Relaxed surfaces of Mg3GeN (Pm-3m)

Miller indices refer to the conventional cell with roughly a = 4.2 Å. A slab's termination, or an adsorbate's site, needn't be the most stable one. Unless it was free, the lattice is the bulk crystal's, which may come from another functional.

A (100) slab (3 Ge, 9 Mg and 3 N atoms, net moment 1.4 μB), relaxed in r2SCAN with the first 5 atoms held:
15
Lattice="4.238 0 0 0 4.238 0 0 0 24.9149" pbc="T T F"
Ge 0 0 11.398
Mg 2.119 2.119 11.398
Mg 2.119 0 13.517
Mg 0 2.119 13.517
N 2.119 2.119 13.517
Ge 0 0 7.088
Mg 2.119 2.119 7.145
Mg 2.119 0 9.314
Mg 0 2.119 9.314
N 2.119 2.119 9.256
Mg 2.119 2.119 15.616
Ge 0 0 15.705
Mg 2.119 0 17.652
Mg 0 2.119 17.652
N 2.119 2.119 17.79

A (210) slab (12 Ge, 36 Mg and 12 N atoms, net moment 1 μB), relaxed in r2SCAN:
60
Lattice="8.4759 0 0 0 9.4764 0 0 0 25.6916" pbc="T T F"
Ge 0.058 2.71 6.798
Mg 2.114 0.904 7.276
N 2.096 8.513 8.07
Mg 8.393 8.537 8.114
Mg 4.326 8.636 8.105
Mg 2.183 3.634 8.24
N 6.367 8.381 8.227
Mg 6.325 3.375 8.251
Ge 4.147 1.943 8.843
Ge 0.026 1.878 9.106
Mg 2.142 6.786 9.201
Mg 6.325 6.698 9.278
Mg 6.288 0.165 9.87
N 6.37 4.704 9.898
N 2.112 4.803 9.911
Mg 2.155 0.001 10.041
Mg 4.244 4.684 10.121
Mg 0.004 4.798 10.158
Ge 0.015 7.579 10.911
Ge 4.215 7.55 10.918
Mg 2.148 2.847 11.023
Mg 6.38 2.881 11.08
Mg 0.001 0.888 11.883
N 2.125 0.936 11.911
Mg 4.237 0.926 11.939
N 6.347 0.942 11.852
Mg 2.161 5.748 11.911
Mg 6.32 5.683 11.928
Ge 0.01 3.796 12.827
Mg 6.356 8.5 12.751
Ge 4.248 3.785 12.865
Mg 2.118 8.557 12.941
Mg 6.399 1.833 13.78
Mg 2.082 1.898 13.763
N 2.109 6.639 13.839
N 6.363 6.645 13.78
Mg 4.239 6.694 13.809
Mg 8.475 6.655 13.753
Mg 2.142 4.701 14.612
Mg 6.386 4.734 14.668
Ge 4.253 0.003 14.781
Ge 8.453 0.031 14.773
Mg 4.242 2.783 15.533
Mg 0.006 2.897 15.57
Mg 6.393 7.58 15.651
N 6.35 2.778 15.781
N 2.132 2.877 15.794
Mg 2.05 7.416 15.822
Mg 2.087 0.883 16.413
Mg 6.38 0.795 16.491
Ge 4.264 5.703 16.586
Ge 8.385 5.638 16.849
Mg 2.087 4.206 17.441
Mg 6.421 3.947 17.451
N 2.129 8.677 17.465
Mg 0.088 8.421 17.587
Mg 4.155 8.52 17.577
N 6.334 8.544 17.622
Mg 6.352 6.677 18.415
Ge 4.296 4.871 18.894

A (111) slab (10 Ge, 30 Mg and 10 N atoms), relaxed in r2SCAN:
50
Lattice="5.9934 0 0 0 10.3808 0 0 0 26.5539" pbc="T T F"
Ge 3.006 8.333 8.122
Ge 0.037 3.622 8.203
Mg 4.12 0.435 8.328
Mg 0.234 8.522 8.294
Mg 1.251 1.241 8.373
Mg 3.192 3.405 8.408
Mg 4.567 6.061 8.394
Mg 1.531 5.96 8.471
N 5.911 10.332 9.032
N 2.954 1.659 9.544
N 0.036 6.922 9.597
Ge 3.047 5.143 10.695
Mg 4.561 2.561 10.783
Mg 5.941 5.183 10.83
Mg 4.476 7.774 10.763
Mg 2.878 0.022 10.919
Mg 1.592 2.737 10.862
Mg 1.553 7.657 10.857
Ge 5.975 10.37 10.891
N 0.018 3.46 12.096
N 3.003 8.629 12.054
Mg 0.072 1.721 13.248
Ge 3.014 1.721 13.248
Mg 4.461 4.306 13.221
Mg 1.485 4.444 13.211
Ge 0.003 6.912 13.248
Mg 3.108 6.912 13.248
Mg 1.485 9.379 13.285
Mg 4.461 9.518 13.275
N 3.003 5.194 14.441
N 0.018 10.364 14.399
Mg 1.592 0.706 15.634
Mg 2.878 3.421 15.577
Ge 5.975 3.453 15.604
Mg 1.553 6.166 15.639
Mg 4.561 0.881 15.713
Mg 4.476 6.049 15.733
Mg 5.941 8.641 15.665
Ge 3.047 8.68 15.801
N 0.036 6.902 16.899
N 2.954 1.783 16.952
N 5.911 3.491 17.463
Mg 1.531 7.863 18.025
Mg 3.192 0.038 18.088
Mg 1.251 2.201 18.123
Mg 4.567 7.763 18.102
Mg 4.12 3.008 18.168
Mg 0.234 5.302 18.201
Ge 0.037 10.201 18.293
Ge 3.006 5.49 18.374

A (110) slab (4 Ge, 12 Mg and 4 N atoms, net moment 1.4 μB), relaxed in r2SCAN:
20
Lattice="4.238 0 0 0 5.9934 0 0 0 26.3067" pbc="T T F"
Mg 2.119 4.282 7.597
Ge 0 3.085 8.609
Mg 0 0.101 8.724
N 2.119 5.958 8.739
Mg 2.119 1.716 9.863
Mg 2.119 4.664 10.396
Mg 0 2.943 11.63
N 2.119 2.944 11.628
Ge 0 5.93 11.708
Mg 2.119 1.324 13
Mg 2.119 4.321 13.307
Ge 0 2.934 14.599
Mg 0 5.94 14.677
N 2.119 5.94 14.679
Mg 2.119 1.667 15.911
Mg 2.119 4.713 16.444
N 2.119 2.961 17.568
Mg 0 3.098 17.583
Ge 0 0.089 17.697
Mg 2.119 1.286 18.71
